Relaxed crystal structures

LuPt2BeSi (P4/nmm), relaxed in r2SCAN:
{"group": "P4/nmm", "origin": 2, "cell": {"a": 4.048, "c": 9.6}, "sites": [["Lu", "2c", 0.25, 0.25, 0.2651], ["Pt", "2a", 0.75, 0.25, 0], ["Pt", "2c", 0.25, 0.25, 0.6128], ["Be", "2b", 0.75, 0.25, 0.5], ["Si", "2c", 0.25, 0.25, 0.8542]]}

ScRhIrSi2 (P4/nmm), relaxed in r2SCAN:
{"group": "P4/nmm", "origin": 2, "cell": {"a": 3.991, "c": 9.738}, "sites": [["Sc", "2c", 0.25, 0.25, 0.2463], ["Ir", "2a", 0.75, 0.25, 0], ["Rh", "2b", 0.75, 0.25, 0.5], ["Si", "2c", 0.25, 0.25, 0.6289], ["Si", "2c", 0.25, 0.25, 0.8683]]}

YRhPtSi2 (P4/nmm), relaxed in r2SCAN:
{"group": "P4/nmm", "origin": 2, "cell": {"a": 4.107, "c": 9.921}, "sites": [["Y", "2c", 0.25, 0.25, 0.2516], ["Rh", "2a", 0.75, 0.25, 0], ["Pt", "2c", 0.25, 0.25, 0.6296], ["Si", "2b", 0.75, 0.25, 0.5], ["Si", "2c", 0.25, 0.25, 0.8736]]}

GdRhIrSi2 (P4/nmm), relaxed in r2SCAN:
{"group": "P4/nmm", "origin": 2, "cell": {"a": 4.062, "c": 10.002}, "sites": [["Gd", "2c", 0.25, 0.25, 0.2492], ["Ir", "2a", 0.75, 0.25, 0], ["Rh", "2b", 0.75, 0.25, 0.5], ["Si", "2c", 0.25, 0.25, 0.626], ["Si", "2c", 0.25, 0.25, 0.8725]]}

YRhIrSi2 (P4/nmm), relaxed in PBE:
{"group": "P4/nmm", "origin": 2, "cell": {"a": 4.069, "c": 9.992}, "sites": [["Y", "2c", 0.25, 0.25, 0.249], ["Ir", "2a", 0.75, 0.25, 0], ["Rh", "2b", 0.75, 0.25, 0.5], ["Si", "2c", 0.25, 0.25, 0.6273], ["Si", "2c", 0.25, 0.25, 0.8708]]}
